Relaxed structures from a DFT study of these cases:
- (3-aminopropyl)triethoxysilane adsorbed on bare TiN(100)
- the reaction APTES → Si(OEt)2(C3H8N)* + OEt* (APTES = (3-aminopropyl)triethoxysilane) on bare TiN(100)
- the reaction APTES → C9H22NO3Si* + H* (by C-H scission, with the H going to the surface's N; APTES = (3-aminopropyl)triethoxysilane) on bare TiN(100)
- the reaction APTES → C9H22NO3Si* + H* (by N-H scission, with the H going to the surface's N; APTES = (3-aminopropyl)triethoxysilane) on bare TiN(100)

They can include metastable forms and reference structures, such as a clean host or a free molecule. Learned potentials proposed many of the starting structures, and made any amorphous part.

A slab (C9H23N53O3SiTi52), relaxed in r2SCAN+rVV10 with the first 52 atoms held:
141
Lattice="10.77 0 0 0 10.77 0 0 0 30" pbc="T T F"
N 0 0 6
Ti 2.071 0.414 6
N 4.142 0.828 6
Ti 6.214 1.243 6
N 8.285 1.657 6
Ti 10.356 2.071 6
N 1.657 2.485 6
Ti 3.728 2.9 6
N 5.799 3.314 6
Ti 7.87 3.728 6
N 9.942 4.142 6
Ti 1.243 4.557 6
N 3.314 4.971 6
Ti 5.385 5.385 6
N 7.456 5.799 6
Ti 9.527 6.214 6
N 0.828 6.628 6
Ti 2.9 7.042 6
N 4.971 7.456 6
Ti 7.042 7.87 6
N 9.113 8.285 6
Ti 0.414 8.699 6
N 2.485 9.113 6
Ti 4.557 9.527 6
N 6.628 9.942 6
Ti 8.699 10.356 6
Ti 0 0 8.112
N 2.071 0.414 8.112
Ti 4.142 0.828 8.112
N 6.214 1.243 8.112
Ti 8.285 1.657 8.112
N 10.356 2.071 8.112
Ti 1.657 2.485 8.112
N 3.728 2.9 8.112
Ti 5.799 3.314 8.112
N 7.87 3.728 8.112
Ti 9.942 4.142 8.112
N 1.243 4.557 8.112
Ti 3.314 4.971 8.112
N 5.385 5.385 8.112
Ti 7.456 5.799 8.112
N 9.527 6.214 8.112
Ti 0.828 6.628 8.112
N 2.9 7.042 8.112
Ti 4.971 7.456 8.112
N 7.042 7.87 8.112
Ti 9.113 8.285 8.112
N 0.414 8.699 8.112
Ti 2.485 9.113 8.112
N 4.557 9.527 8.112
Ti 6.628 9.942 8.112
N 8.699 10.356 8.112
Ti 2.056 0.395 10.228
N 4.139 0.828 10.233
Ti 6.217 1.245 10.214
N 8.287 1.654 10.234
Ti 10.362 2.043 10.235
N 1.657 2.488 10.237
Ti 3.728 2.899 10.214
N 5.799 3.314 10.232
Ti 7.869 3.732 10.211
N 9.942 4.141 10.236
Ti 1.239 4.583 10.236
N 3.312 4.973 10.232
Ti 5.38 5.382 10.213
N 7.46 5.801 10.234
Ti 9.541 6.241 10.228
Ti 2.873 7.047 10.229
N 4.972 7.456 10.234
Ti 7.067 7.875 10.237
Ti 0.412 8.697 10.25
N 2.48 9.109 10.242
Ti 4.544 9.524 10.228
N 6.631 9.942 10.235
Ti 8.726 10.342 10.226
N 0.823 6.637 10.255
N 9.119 8.288 10.254
N 0.005 10.759 10.258
Ti 4.151 0.852 12.22
Ti 8.263 1.659 12.223
Ti 1.67 2.508 12.226
Ti 5.798 3.314 12.227
Ti 9.928 4.117 12.222
Ti 3.334 4.973 12.227
Ti 7.451 5.773 12.22
Ti 5.001 7.442 12.222
Ti 6.602 9.958 12.224
Ti 10.764 0.099 12.341
N 9.505 6.195 12.342
Ti 0.841 6.53 12.335
N 2.927 7.035 12.348
Ti 8.996 8.277 12.319
Ti 2.589 9.123 12.253
N 8.673 10.366 12.331
N 2.091 0.432 12.352
N 6.212 1.25 12.39
N 10.348 2.082 12.403
N 3.735 2.902 12.386
N 7.862 3.726 12.386
N 1.245 4.542 12.402
N 5.387 5.378 12.385
N 7.03 7.864 12.4
N 4.566 9.534 12.397
N 0.467 8.699 12.674
O 0.69 6.874 14.38
Si 0.208 8.643 14.425
O 10.708 10.458 14.375
H 3.06 8.405 14.644
O 9.306 8.364 14.575
H 2.601 10.137 14.606
H 2.505 4.822 14.726
H 8.975 0.641 14.923
H 6.691 8.045 14.923
H 0.087 2.297 14.963
H 8.642 6.456 15.002
H 0.085 5.066 15.126
C 9.958 0.383 15.348
C 2.727 9.259 15.256
C 0.758 5.892 15.399
C 8.679 7.447 15.474
C 2.166 5.371 15.609
H 4.758 9.796 15.663
C 10.689 1.627 15.811
H 2.866 6.183 15.817
C 7.296 7.943 15.825
C 1.374 8.918 15.9
H 0.889 1.367 16.242
C 3.849 9.578 16.234
H 9.76 10.486 16.198
H 0.38 6.311 16.338
H 7.354 8.917 16.318
H 2.182 4.672 16.449
H 9.29 7.36 16.379
H 6.794 7.239 16.492
H 1.486 8.037 16.534
H 1.061 9.753 16.533
H 10.103 2.161 16.563
H 3.585 10.492 16.79
N 4.127 8.43 17.098
H 3.358 8.292 17.745
H 4.947 8.612 17.665

A slab (C9H23N53O3SiTi52), relaxed in r2SCAN+rVV10 with the first 52 atoms held:
141
Lattice="10.77 0 0 0 10.77 0 0 0 30" pbc="T T F"
N 0 0 6
Ti 2.071 0.414 6
N 4.142 0.828 6
Ti 6.214 1.243 6
N 8.285 1.657 6
Ti 10.356 2.071 6
N 1.657 2.485 6
Ti 3.728 2.9 6
N 5.799 3.314 6
Ti 7.87 3.728 6
N 9.942 4.142 6
Ti 1.243 4.557 6
N 3.314 4.971 6
Ti 5.385 5.385 6
N 7.456 5.799 6
Ti 9.527 6.214 6
N 0.828 6.628 6
Ti 2.9 7.042 6
N 4.971 7.456 6
Ti 7.042 7.87 6
N 9.113 8.285 6
Ti 0.414 8.699 6
N 2.485 9.113 6
Ti 4.557 9.527 6
N 6.628 9.942 6
Ti 8.699 10.356 6
Ti 0 0 8.112
N 2.071 0.414 8.112
Ti 4.142 0.828 8.112
N 6.214 1.243 8.112
Ti 8.285 1.657 8.112
N 10.356 2.071 8.112
Ti 1.657 2.485 8.112
N 3.728 2.9 8.112
Ti 5.799 3.314 8.112
N 7.87 3.728 8.112
Ti 9.942 4.142 8.112
N 1.243 4.557 8.112
Ti 3.314 4.971 8.112
N 5.385 5.385 8.112
Ti 7.456 5.799 8.112
N 9.527 6.214 8.112
Ti 0.828 6.628 8.112
N 2.9 7.042 8.112
Ti 4.971 7.456 8.112
N 7.042 7.87 8.112
Ti 9.113 8.285 8.112
N 0.414 8.699 8.112
Ti 2.485 9.113 8.112
N 4.557 9.527 8.112
Ti 6.628 9.942 8.112
N 8.699 10.356 8.112
N -0.001 0 10.246
Ti 2.058 0.411 10.229
N 4.143 0.828 10.235
Ti 6.23 1.245 10.232
N 8.286 1.653 10.247
Ti 10.343 2.055 10.237
N 1.654 2.484 10.233
Ti 3.732 2.9 10.222
N 5.803 3.314 10.235
Ti 7.875 3.72 10.234
N 9.941 4.143 10.239
Ti 1.241 4.556 10.225
N 3.314 4.971 10.24
Ti 5.386 5.386 10.223
N 7.458 5.798 10.244
Ti 9.524 6.232 10.235
N 0.825 6.631 10.244
Ti 2.895 7.04 10.222
N 4.974 7.458 10.241
Ti 7.061 7.875 10.232
N 9.112 8.289 10.239
Ti 0.392 8.708 10.247
N 2.48 9.112 10.239
Ti 4.557 9.528 10.219
N 6.632 9.942 10.236
Ti 8.713 10.351 10.249
Ti 4.141 0.828 12.221
Ti 1.663 2.494 12.218
Ti 5.792 3.315 12.225
Ti 9.944 4.144 12.229
Ti 3.317 4.972 12.236
Ti 7.452 5.795 12.234
Ti 0.834 6.625 12.233
Ti 4.971 7.454 12.233
Ti 2.498 9.108 12.225
Ti 6.616 9.938 12.223
Ti 0.005 0.018 12.291
Ti 8.286 1.648 12.298
Ti 9.096 8.281 12.323
N 2.081 0.419 12.378
N 6.206 1.241 12.381
N 10.366 2.087 12.375
N 3.73 2.899 12.402
N 7.868 3.731 12.397
N 1.245 4.558 12.397
N 5.383 5.383 12.396
N 9.53 6.203 12.401
N 2.902 7.04 12.394
N 7.027 7.866 12.39
N 0.431 8.699 12.399
N 4.555 9.528 12.401
N 8.691 10.354 12.368
N 9.186 8.347 14.607
O 10.741 0.209 14.7
O 8.374 1.51 14.679
H 7.069 3.08 14.688
H 10.041 8.887 14.684
H 1.496 9.631 14.699
H 5.762 0.932 14.802
H 2.501 1.157 14.844
H 9.875 3.786 14.857
H 9.392 7.404 14.925
H 7.743 9.818 14.869
H 0.803 3.299 14.96
C 7.335 2.268 15.37
H 7.294 8.222 15.436
C 8.113 8.944 15.415
C 1.112 10.387 15.389
Si 9.645 1.038 15.629
C 10.684 3.526 15.558
C 2.182 0.623 15.742
C 6.141 1.407 15.708
H 0.51 5.545 15.911
H 3.048 0.089 16.142
H 5.35 2.037 16.123
O 10.301 2.369 16.31
H 7.767 2.725 16.268
H 0.749 9.866 16.283
H 6.383 0.635 16.441
H 1.836 1.339 16.488
C 0.184 4.679 16.493
C 8.521 9.336 16.845
H 10.055 4.946 17.053
C 9.085 10.766 17.066
H 0.972 4.424 17.202
H 9.253 8.6 17.192
H 7.652 9.209 17.496
H 8.329 0.614 17.563
H 9.911 10.74 17.785

A slab (C9H23N53O3SiTi52), relaxed in r2SCAN+rVV10 with the first 52 atoms held:
141
Lattice="10.77 0 0 0 10.77 0 0 0 30" pbc="T T F"
N 0 0 6
Ti 2.071 0.414 6
N 4.142 0.828 6
Ti 6.214 1.243 6
N 8.285 1.657 6
Ti 10.356 2.071 6
N 1.657 2.485 6
Ti 3.728 2.9 6
N 5.799 3.314 6
Ti 7.87 3.728 6
N 9.942 4.142 6
Ti 1.243 4.557 6
N 3.314 4.971 6
Ti 5.385 5.385 6
N 7.456 5.799 6
Ti 9.527 6.214 6
N 0.828 6.628 6
Ti 2.9 7.042 6
N 4.971 7.456 6
Ti 7.042 7.87 6
N 9.113 8.285 6
Ti 0.414 8.699 6
N 2.485 9.113 6
Ti 4.557 9.527 6
N 6.628 9.942 6
Ti 8.699 10.356 6
Ti 0 0 8.112
N 2.071 0.414 8.112
Ti 4.142 0.828 8.112
N 6.214 1.243 8.112
Ti 8.285 1.657 8.112
N 10.356 2.071 8.112
Ti 1.657 2.485 8.112
N 3.728 2.9 8.112
Ti 5.799 3.314 8.112
N 7.87 3.728 8.112
Ti 9.942 4.142 8.112
N 1.243 4.557 8.112
Ti 3.314 4.971 8.112
N 5.385 5.385 8.112
Ti 7.456 5.799 8.112
N 9.527 6.214 8.112
Ti 0.828 6.628 8.112
N 2.9 7.042 8.112
Ti 4.971 7.456 8.112
N 7.042 7.87 8.112
Ti 9.113 8.285 8.112
N 0.414 8.699 8.112
Ti 2.485 9.113 8.112
N 4.557 9.527 8.112
Ti 6.628 9.942 8.112
N 8.699 10.356 8.112
Ti 2.067 0.428 10.226
N 4.141 0.827 10.235
Ti 6.212 1.246 10.217
N 8.288 1.66 10.237
Ti 10.374 2.077 10.232
N 1.655 2.488 10.248
Ti 3.706 2.896 10.24
N 5.795 3.314 10.243
Ti 7.874 3.736 10.219
N 9.943 4.148 10.248
N 3.312 4.967 10.243
Ti 5.382 5.383 10.224
N 7.461 5.801 10.241
Ti 9.543 6.231 10.241
Ti 2.881 7.029 10.227
N 4.971 7.454 10.24
Ti 7.062 7.871 10.233
N 9.115 8.286 10.244
Ti 0.402 8.686 10.243
N 2.484 9.112 10.233
Ti 4.56 9.523 10.217
N 6.631 9.941 10.235
Ti 8.703 10.347 10.229
N 0.001 10.767 10.221
Ti 1.243 4.552 10.259
N 0.829 6.623 10.255
Ti 10.761 0.008 12.207
Ti 4.161 0.824 12.221
Ti 8.276 1.665 12.223
Ti 5.801 3.314 12.237
Ti 9.937 4.147 12.242
Ti 3.318 4.964 12.236
Ti 7.455 5.792 12.231
Ti 4.974 7.457 12.227
Ti 2.502 9.109 12.212
Ti 6.627 9.946 12.225
Ti 1.637 2.468 12.335
Ti 0.83 6.638 12.314
Ti 9.116 8.292 12.302
N 2.08 0.391 12.351
N 6.215 1.242 12.392
N 10.34 2.071 12.383
N 3.737 2.893 12.406
N 7.866 3.73 12.394
N 1.243 4.557 12.423
N 5.385 5.384 12.399
N 9.52 6.206 12.385
N 2.914 7.045 12.38
N 7.036 7.873 12.385
N 0.42 8.721 12.389
N 4.562 9.526 12.393
N 8.693 10.371 12.373
H 10.21 0.442 14.425
H 2.388 1.229 14.557
N 1.785 2.044 14.65
O 9.299 8.32 14.633
H 1.646 9.974 14.612
O 0.887 7.055 14.677
H 7.392 7.609 14.665
H 2.789 6.33 14.793
H 2.37 2.787 15.018
H 1.098 4.516 15.131
H 7.395 10.091 15.092
C 0.008 0.404 15.365
C 8.076 8.069 15.377
Si 0.015 8.286 15.351
C 0.909 9.932 15.421
H 10.717 2.535 15.508
C 1.93 6.436 15.462
C 0.698 1.746 15.6
C 7.501 9.363 15.901
C 1.443 5.108 15.98
H 9.994 0.33 16.126
H 8.291 7.366 16.183
H 2.221 7.104 16.282
H 6.514 9.183 16.334
H 1.486 9.939 16.357
H 2.253 4.577 16.49
H 1.074 1.765 16.633
H 0.617 5.244 16.68
H 8.137 9.805 16.673
O 10.542 7.793 16.901
H 10.371 9.622 17.876
C 10.57 8.565 18.091
H 0.806 8.507 18.527
H 8.538 8.124 18.655
C 9.545 8.03 19.065
H 9.734 6.976 19.271
H 9.589 8.582 20.006

A slab (C9H23N53O3SiTi52), relaxed in r2SCAN+rVV10 with the first 52 atoms held:
141
Lattice="10.77 0 0 0 10.77 0 0 0 30" pbc="T T F"
N 0 0 6
Ti 2.071 0.414 6
N 4.142 0.828 6
Ti 6.214 1.243 6
N 8.285 1.657 6
Ti 10.356 2.071 6
N 1.657 2.485 6
Ti 3.728 2.9 6
N 5.799 3.314 6
Ti 7.87 3.728 6
N 9.942 4.142 6
Ti 1.243 4.557 6
N 3.314 4.971 6
Ti 5.385 5.385 6
N 7.456 5.799 6
Ti 9.527 6.214 6
N 0.828 6.628 6
Ti 2.9 7.042 6
N 4.971 7.456 6
Ti 7.042 7.87 6
N 9.113 8.285 6
Ti 0.414 8.699 6
N 2.485 9.113 6
Ti 4.557 9.527 6
N 6.628 9.942 6
Ti 8.699 10.356 6
Ti 0 0 8.112
N 2.071 0.414 8.112
Ti 4.142 0.828 8.112
N 6.214 1.243 8.112
Ti 8.285 1.657 8.112
N 10.356 2.071 8.112
Ti 1.657 2.485 8.112
N 3.728 2.9 8.112
Ti 5.799 3.314 8.112
N 7.87 3.728 8.112
Ti 9.942 4.142 8.112
N 1.243 4.557 8.112
Ti 3.314 4.971 8.112
N 5.385 5.385 8.112
Ti 7.456 5.799 8.112
N 9.527 6.214 8.112
Ti 0.828 6.628 8.112
N 2.9 7.042 8.112
Ti 4.971 7.456 8.112
N 7.042 7.87 8.112
Ti 9.113 8.285 8.112
N 0.414 8.699 8.112
Ti 2.485 9.113 8.112
N 4.557 9.527 8.112
Ti 6.628 9.942 8.112
N 8.699 10.356 8.112
N 10.768 0 10.243
Ti 2.068 0.42 10.228
N 4.145 0.831 10.234
Ti 6.228 1.253 10.24
N 8.284 1.656 10.243
Ti 10.34 2.068 10.24
N 1.655 2.485 10.238
Ti 3.735 2.9 10.237
Ti 7.868 3.708 10.241
N 9.94 4.14 10.238
Ti 1.246 4.551 10.229
N 3.315 4.971 10.239
Ti 5.388 5.38 10.231
N 7.458 5.796 10.236
Ti 9.527 6.21 10.223
N 0.828 6.627 10.241
Ti 2.9 7.042 10.224
N 4.972 7.457 10.239
Ti 7.042 7.873 10.224
N 9.113 8.288 10.241
Ti 0.413 8.699 10.224
N 2.485 9.115 10.241
Ti 4.557 9.532 10.225
N 6.627 9.944 10.236
Ti 8.694 10.374 10.235
N 5.8 3.315 10.25
Ti 4.138 0.823 12.225
Ti 1.661 2.484 12.24
Ti 9.944 4.148 12.224
Ti 3.307 4.974 12.231
Ti 7.462 5.811 12.226
Ti 0.828 6.631 12.235
Ti 4.969 7.46 12.23
Ti 9.115 8.284 12.233
Ti 2.486 9.111 12.236
Ti 6.628 9.93 12.231
Ti 0.005 10.766 12.235
Ti 8.273 1.633 12.334
Ti 5.796 3.332 12.274
N 2.071 0.41 12.395
N 6.206 1.239 12.362
N 10.365 2.073 12.394
N 3.725 2.9 12.4
N 7.872 3.743 12.382
N 1.243 4.56 12.395
N 5.383 5.393 12.383
N 9.53 6.213 12.394
N 2.899 7.044 12.396
N 7.042 7.868 12.401
N 0.416 8.697 12.394
N 4.555 9.527 12.393
N 8.702 10.341 12.391
H 5.27 1.107 14.428
N 8.276 1.802 14.611
H 9.208 2.193 14.728
H 6.745 10.106 14.733
H 2.203 1.818 14.813
H 7.629 2.577 14.759
H 1.02 3.154 14.788
H 8.072 5.128 14.813
H 5.603 5.614 14.764
H 3.324 4.042 14.956
O 5.879 3.623 15.138
C 1.765 2.633 15.4
H 8.868 0.024 15.518
C 5.45 0.888 15.49
C 6.048 4.999 15.55
C 6.733 0.044 15.577
C 8.075 0.766 15.644
C 7.512 5.324 15.734
H 4.601 0.285 15.827
C 2.828 3.614 15.838
H 7.637 6.379 15.988
H 1.257 2.191 16.26
Si 5.311 2.552 16.274
H 2.385 4.436 16.408
H 7.953 4.715 16.528
H 5.489 5.176 16.478
H 6.686 10.184 16.47
H 8.182 1.21 16.641
O 3.792 2.984 16.682
O 6.187 2.612 17.647
H 5 3.944 18.703
H 6.744 4.26 18.738
C 5.984 3.471 18.769
C 6.104 2.667 20.043
H 5.331 1.899 20.08
H 7.078 2.179 20.096
H 5.992 3.315 20.914

A slab (C9H23N53O3SiTi52), relaxed in r2SCAN+rVV10 with the first 52 atoms held:
141
Lattice="10.77 0 0 0 10.77 0 0 0 30" pbc="T T F"
N 0 0 6
Ti 2.071 0.414 6
N 4.142 0.828 6
Ti 6.214 1.243 6
N 8.285 1.657 6
Ti 10.356 2.071 6
N 1.657 2.485 6
Ti 3.728 2.9 6
N 5.799 3.314 6
Ti 7.87 3.728 6
N 9.942 4.142 6
Ti 1.243 4.557 6
N 3.314 4.971 6
Ti 5.385 5.385 6
N 7.456 5.799 6
Ti 9.527 6.214 6
N 0.828 6.628 6
Ti 2.9 7.042 6
N 4.971 7.456 6
Ti 7.042 7.87 6
N 9.113 8.285 6
Ti 0.414 8.699 6
N 2.485 9.113 6
Ti 4.557 9.527 6
N 6.628 9.942 6
Ti 8.699 10.356 6
Ti 0 0 8.112
N 2.071 0.414 8.112
Ti 4.142 0.828 8.112
N 6.214 1.243 8.112
Ti 8.285 1.657 8.112
N 10.356 2.071 8.112
Ti 1.657 2.485 8.112
N 3.728 2.9 8.112
Ti 5.799 3.314 8.112
N 7.87 3.728 8.112
Ti 9.942 4.142 8.112
N 1.243 4.557 8.112
Ti 3.314 4.971 8.112
N 5.385 5.385 8.112
Ti 7.456 5.799 8.112
N 9.527 6.214 8.112
Ti 0.828 6.628 8.112
N 2.9 7.042 8.112
Ti 4.971 7.456 8.112
N 7.042 7.87 8.112
Ti 9.113 8.285 8.112
N 0.414 8.699 8.112
Ti 2.485 9.113 8.112
N 4.557 9.527 8.112
Ti 6.628 9.942 8.112
N 8.699 10.356 8.112
N 0 0 10.241
Ti 2.072 0.417 10.223
N 4.142 0.828 10.236
Ti 6.212 1.24 10.223
N 8.284 1.657 10.24
Ti 10.355 2.074 10.224
N 1.657 2.488 10.237
Ti 3.725 2.917 10.231
N 5.798 3.317 10.24
Ti 7.868 3.731 10.227
N 9.944 4.144 10.24
Ti 1.256 4.565 10.241
Ti 5.371 5.397 10.242
N 7.453 5.799 10.239
Ti 9.527 6.213 10.227
N 0.832 6.629 10.236
Ti 2.913 7.03 10.244
N 4.97 7.455 10.248
Ti 7.029 7.863 10.237
N 9.11 8.283 10.24
Ti 0.418 8.695 10.228
N 2.486 9.11 10.238
Ti 4.559 9.509 10.231
N 6.627 9.939 10.235
Ti 8.699 10.355 10.224
N 3.314 4.972 10.251
Ti 10.768 0.001 12.236
Ti 4.143 0.827 12.223
Ti 8.286 1.656 12.235
Ti 1.653 2.479 12.227
Ti 5.807 3.308 12.229
Ti 9.939 4.14 12.231
Ti 7.461 5.797 12.24
Ti 0.822 6.63 12.236
Ti 9.112 8.289 12.229
Ti 2.479 9.12 12.227
Ti 6.629 9.949 12.226
Ti 3.328 4.973 12.313
Ti 4.96 7.454 12.309
N 2.071 0.417 12.4
N 6.212 1.241 12.4
N 10.355 2.071 12.397
N 3.73 2.891 12.374
N 7.873 3.725 12.393
N 1.236 4.553 12.396
N 5.401 5.376 12.375
N 9.527 6.214 12.397
N 2.885 7.051 12.379
N 7.049 7.874 12.387
N 0.411 8.703 12.396
N 4.554 9.536 12.376
N 8.698 10.356 12.396
O 4.861 7.385 14.631
H 6.382 8.74 14.6
H 1.827 3.854 14.716
O 3.478 5.051 14.653
H 7.028 6.144 14.689
H 1.046 6.166 14.706
H 3.92 2.414 14.773
H 4.187 9.986 14.905
H 8.251 4.9 15
H 10.761 7.571 14.964
H 2.34 8.295 14.976
C 5.619 8.435 15.32
H 6.082 3.982 15.435
C 2.679 4.059 15.37
C 0.746 6.933 15.431
C 7.514 5.558 15.483
Si 4.137 6.25 15.602
C 3.451 2.796 15.681
C 1.932 7.77 15.85
C 4.759 9.598 15.75
H 8.722 7.143 15.911
H 2.755 2.039 16.051
H 5.414 10.396 16.111
C 6.467 4.694 16.173
H 6.148 7.989 16.166
H 2.289 4.518 16.284
H 0.302 6.415 16.283
H 4.217 2.953 16.44
N 8.104 6.518 16.416
O 2.952 6.973 16.461
H 1.64 8.526 16.582
H 4.08 9.325 16.558
C 5.321 5.497 16.81
H 6.966 4.095 16.944
H 8.684 6.03 17.09
H 4.728 4.852 17.468
H 5.737 6.271 17.459

A slab (C9H23N53O3SiTi52), relaxed in r2SCAN+rVV10 with the first 52 atoms held:
141
Lattice="10.77 0 0 0 10.77 0 0 0 30" pbc="T T F"
N 0 0 6
Ti 2.071 0.414 6
N 4.142 0.828 6
Ti 6.214 1.243 6
N 8.285 1.657 6
Ti 10.356 2.071 6
N 1.657 2.485 6
Ti 3.728 2.9 6
N 5.799 3.314 6
Ti 7.87 3.728 6
N 9.942 4.142 6
Ti 1.243 4.557 6
N 3.314 4.971 6
Ti 5.385 5.385 6
N 7.456 5.799 6
Ti 9.527 6.214 6
N 0.828 6.628 6
Ti 2.9 7.042 6
N 4.971 7.456 6
Ti 7.042 7.87 6
N 9.113 8.285 6
Ti 0.414 8.699 6
N 2.485 9.113 6
Ti 4.557 9.527 6
N 6.628 9.942 6
Ti 8.699 10.356 6
Ti 0 0 8.112
N 2.071 0.414 8.112
Ti 4.142 0.828 8.112
N 6.214 1.243 8.112
Ti 8.285 1.657 8.112
N 10.356 2.071 8.112
Ti 1.657 2.485 8.112
N 3.728 2.9 8.112
Ti 5.799 3.314 8.112
N 7.87 3.728 8.112
Ti 9.942 4.142 8.112
N 1.243 4.557 8.112
Ti 3.314 4.971 8.112
N 5.385 5.385 8.112
Ti 7.456 5.799 8.112
N 9.527 6.214 8.112
Ti 0.828 6.628 8.112
N 2.9 7.042 8.112
Ti 4.971 7.456 8.112
N 7.042 7.87 8.112
Ti 9.113 8.285 8.112
N 0.414 8.699 8.112
Ti 2.485 9.113 8.112
N 4.557 9.527 8.112
Ti 6.628 9.942 8.112
N 8.699 10.356 8.112
Ti 2.063 0.385 10.209
N 4.146 0.829 10.227
Ti 6.224 1.24 10.201
N 8.288 1.65 10.228
Ti 10.358 2.038 10.223
N 1.659 2.483 10.225
Ti 3.734 2.908 10.215
N 5.8 3.32 10.229
Ti 7.864 3.73 10.202
N 9.937 4.135 10.226
Ti 1.237 4.581 10.223
N 3.308 4.98 10.228
Ti 5.372 5.411 10.228
N 7.455 5.801 10.235
Ti 9.529 6.238 10.214
N 0.823 6.635 10.246
Ti 2.883 7.07 10.237
Ti 4.537 9.5 10.229
N 6.632 9.94 10.232
Ti 8.729 10.336 10.217
N 0.008 10.756 10.25
N 4.964 7.457 10.255
Ti 7.043 7.871 10.261
N 9.12 8.285 10.259
Ti 0.437 8.698 10.282
N 2.486 9.115 10.262
Ti 4.176 0.886 12.209
Ti 8.265 1.656 12.217
Ti 1.664 2.486 12.208
Ti 5.817 3.313 12.221
Ti 9.918 4.083 12.209
Ti 3.346 4.876 12.211
Ti 7.469 5.772 12.224
Ti 6.619 9.968 12.217
Ti 10.745 0.1 12.326
N 2.099 0.445 12.329
Ti 0.712 6.47 12.291
Ti 5.077 7.459 12.337
Ti 9.005 8.288 12.332
N 8.689 10.372 12.337
N 6.224 1.254 12.386
N 10.346 2.077 12.399
N 3.739 2.897 12.399
N 7.863 3.718 12.381
N 1.239 4.525 12.382
N 5.385 5.366 12.395
N 9.499 6.173 12.355
N 2.92 6.994 12.392
N 7.046 7.874 12.448
Ti 2.595 9.269 12.379
N 4.586 9.564 12.353
N 0.459 8.68 12.589
H 2.702 7.246 13.365
O 0.794 6.842 14.316
O 0.091 10.46 14.344
Si 0.358 8.652 14.363
O 9.445 8.354 14.521
N 4.699 7.553 14.608
C 2.781 9.235 14.72
H 2.781 10.33 14.678
H 2.136 4.563 14.807
H 0.355 2.307 14.921
H 4.078 6.785 14.855
H 4.884 9.595 14.928
H 6.974 8.979 15.008
H 9.241 0.687 15.11
H 10.493 5.25 15.051
H 5.583 7.328 15.059
C 4.162 8.824 15.204
C 10.261 0.398 15.405
C 0.547 5.915 15.354
H 8.32 6.869 15.378
C 8.694 7.873 15.624
C 1.782 5.102 15.69
C 1.634 8.851 15.713
C 0.307 1.621 15.771
C 7.551 8.816 15.921
H 1.324 1.336 16.048
H 2.579 5.747 16.067
H 0.216 6.453 16.25
H 1.875 7.921 16.23
H 4.183 8.727 16.302
H 7.916 9.783 16.266
H 10.17 10.503 16.275
H 1.555 4.364 16.463
H 9.345 7.778 16.5
H 1.482 9.625 16.472
H 10.619 2.15 16.612
H 6.89 8.405 16.688
